Relaxed crystal structures

KPH2Se2 (C2/c), relaxed in r2SCAN+rVV10:
{"group": "C2/c", "cell": {"a": 7.725, "b": 10.649, "c": 8.38, "beta": 119.3}, "sites": [["K", "4e", 0, 0.122, 0.25], ["P", "4e", 0, 0.7658, 0.25], ["H", "8f", 0.0967, 0.3185, 0.8986], ["Se", "8f", 0.2221, 0.1324, 0.7163]]}

CdCl2·H2O (Pnma), relaxed in r2SCAN+rVV10:
{"group": "Pnma", "cell": {"a": 8.248, "b": 3.931, "c": 11.844}, "sites": [["Cd", "4c", 0.1433, 0.25, 0.0978], ["Cl", "4c", 0.8322, 0.25, 0.0532], ["Cl", "4c", 0.1282, 0.75, 0.2426], ["O", "4c", 0.4222, 0.25, 0.0937], ["H", "8d", 0.4766, 0.0566, 0.128]]}

CdBr2·H2O (Pnma), relaxed in r2SCAN+rVV10:
{"group": "Pnma", "cell": {"a": 8.49, "b": 4.065, "c": 12.97}, "sites": [["Cd", "4c", 0.1371, 0.25, 0.0957], ["Br", "4c", 0.8207, 0.25, 0.0507], ["Br", "4c", 0.1254, 0.75, 0.2386], ["O", "4c", 0.4097, 0.25, 0.1058], ["H", "8d", 0.4574, 0.0628, 0.1403]]}

HgCl2·H2O (P21), relaxed in r2SCAN+rVV10:
{"group": "P2_1", "cell": {"a": 5.767, "b": 3.922, "c": 9.305, "beta": 97.61}, "sites": [["Hg", "2a", 0.1017, 0.25, 0.1876], ["Cl", "2a", 0.7456, 0.2552, 0.0384], ["Cl", "2a", 0.4408, 0.2586, 0.3471], ["O", "2a", 0.9336, 0.7573, 0.3962], ["H", "2a", 0.9783, 0.9356, 0.4692], ["H", "2a", 0.7638, 0.7608, 0.3812]]}

BaI2·H2O (Pnma), relaxed in r2SCAN+rVV10:
{"group": "Pnma", "cell": {"a": 12.469, "b": 4.745, "c": 9.95}, "sites": [["Ba", "4c", 0.1919, 0.25, 0.1237], ["I", "4c", 0.1012, 0.75, 0.881], ["I", "4c", 0.1071, 0.75, 0.3656], ["O", "4c", 0.318, 0.75, 0.1221], ["H", "4c", 0.3666, 0.75, 0.1984], ["H", "4c", 0.3656, 0.75, 0.0447]]}

BaH2SI2 (Pnma), relaxed in r2SCAN:
{"group": "Pnma", "cell": {"a": 12.659, "b": 5.248, "c": 10.565}, "sites": [["Ba", "4c", 0.1894, 0.25, 0.0618], ["I", "4c", 0.0898, 0.75, 0.8683], ["I", "4c", 0.1526, 0.75, 0.2817], ["S", "4c", 0.3648, 0.75, 0.057], ["H", "4c", 0.4319, 0.75, 0.1564], ["H", "4c", 0.4429, 0.75, -0.0294]]}

BaH2SeI2 (Pnma), relaxed in r2SCAN:
{"group": "Pnma", "cell": {"a": 12.737, "b": 5.313, "c": 10.69}, "sites": [["Ba", "4c", 0.1864, 0.25, 0.0494], ["I", "4c", 0.0855, 0.75, 0.8658], ["I", "4c", 0.1621, 0.75, 0.267], ["Se", "4c", 0.3727, 0.75, 0.0433], ["H", "4c", 0.4464, 0.75, 0.1494], ["H", "4c", 0.4585, 0.75, 0.9512]]}

ZnI2·H2O (P21), relaxed in r2SCAN:
{"group": "P2_1", "cell": {"a": 7.102, "b": 4.218, "c": 11.074, "beta": 112.19}, "sites": [["Zn", "2a", 0.8316, 0.25, 0.7182], ["I", "2a", 0.7933, 0.7508, 0.5684], ["I", "2a", 0.6482, 0.235, 0.8748], ["O", "2a", 0.129, 0.2477, 0.8362], ["H", "2a", 0.1745, 0.3476, 0.9219], ["H", "2a", 0.244, 0.252, 0.809]]}

KAu(SeH)2 (C2), relaxed in r2SCAN+rVV10:
{"group": "C2", "cell": {"a": 7.901, "b": 5.207, "c": 7.153, "beta": 107.63}, "sites": [["Au", "2a", 0, 0, 0], ["K", "2b", 0, 0.0128, 0.5], ["Se", "4c", 0.2893, 0.0009, 0.2465], ["H", "4c", 0.3773, 0.1731, 0.136]]}

KAu(SH)2 (C2), relaxed in r2SCAN+rVV10:
{"group": "C2", "cell": {"a": 7.977, "b": 4.964, "c": 7.027, "beta": 109.89}, "sites": [["Au", "2a", 0, 0, 0], ["K", "2b", 0, 0.0113, 0.5], ["S", "4c", 0.2761, -0.0006, 0.2489], ["H", "4c", 0.3643, 0.1333, 0.1428]]}

NaAu(SH)2 (C2), relaxed in r2SCAN:
{"group": "C2", "cell": {"a": 8.285, "b": 4.506, "c": 6.828, "beta": 115.11}, "sites": [["Au", "2a", 0, 0, 0], ["Na", "2b", 0, 0.0153, 0.5], ["S", "4c", 0.284, 0.002, 0.2745], ["H", "4c", 0.3656, 0.1053, 0.1527]]}

NaAu(SH)2 (P-1), relaxed in r2SCAN+rVV10:
{"group": "P-1", "cell": {"a": 4.596, "b": 4.96, "c": 6.619, "alpha": 113.39, "beta": 112.51, "gamma": 55.59}, "sites": [["Au", "1a", 0, 0, 0], ["Na", "1b", 0, 0, 0.5], ["S", "2i", 0.2596, 0.3094, 0.2774], ["H", "2i", 0.3933, 0.3357, 0.1397]]}

SnCl2·H2O (P212121), relaxed in r2SCAN+rVV10:
{"group": "P2_12_12_1", "cell": {"a": 6.887, "b": 4.51, "c": 13.528}, "sites": [["Sn", "4a", 0.1292, 0.4069, 0.4009], ["Cl", "4a", 0.7761, 0.313, 0.2233], ["Cl", "4a", 0.2701, 0.7259, 0.5476], ["O", "4a", 0.461, 0.3075, 0.3973], ["H", "4a", 0.5135, 0.1944, 0.3423], ["H", "4a", 0.5474, 0.4791, 0.4055]]}

SnCl2·H2O (Pnma), relaxed in r2SCAN:
{"group": "Pnma", "cell": {"a": 11.031, "b": 4.099, "c": 9.786}, "sites": [["Sn", "4c", 0.2093, 0.25, 0.056], ["Cl", "4c", 0.1078, 0.75, 0.8998], ["Cl", "4c", 0.1299, 0.75, 0.3722], ["O", "4c", 0.3441, 0.75, 0.1279], ["H", "4c", 0.3496, 0.75, 0.2268], ["H", "4c", 0.428, 0.75, 0.0959]]}

BaH2SI2 (Pnma), relaxed in r2SCAN+rVV10:
{"group": "Pnma", "cell": {"a": 12.322, "b": 5.258, "c": 10.331}, "sites": [["Ba", "4c", 0.1939, 0.25, 0.0576], ["I", "4c", 0.0908, 0.75, 0.8594], ["I", "4c", 0.1518, 0.75, 0.2734], ["S", "4c", 0.3703, 0.75, 0.0467], ["H", "4c", 0.4421, 0.75, 0.1461], ["H", "4c", 0.4486, 0.75, 0.9555]]}
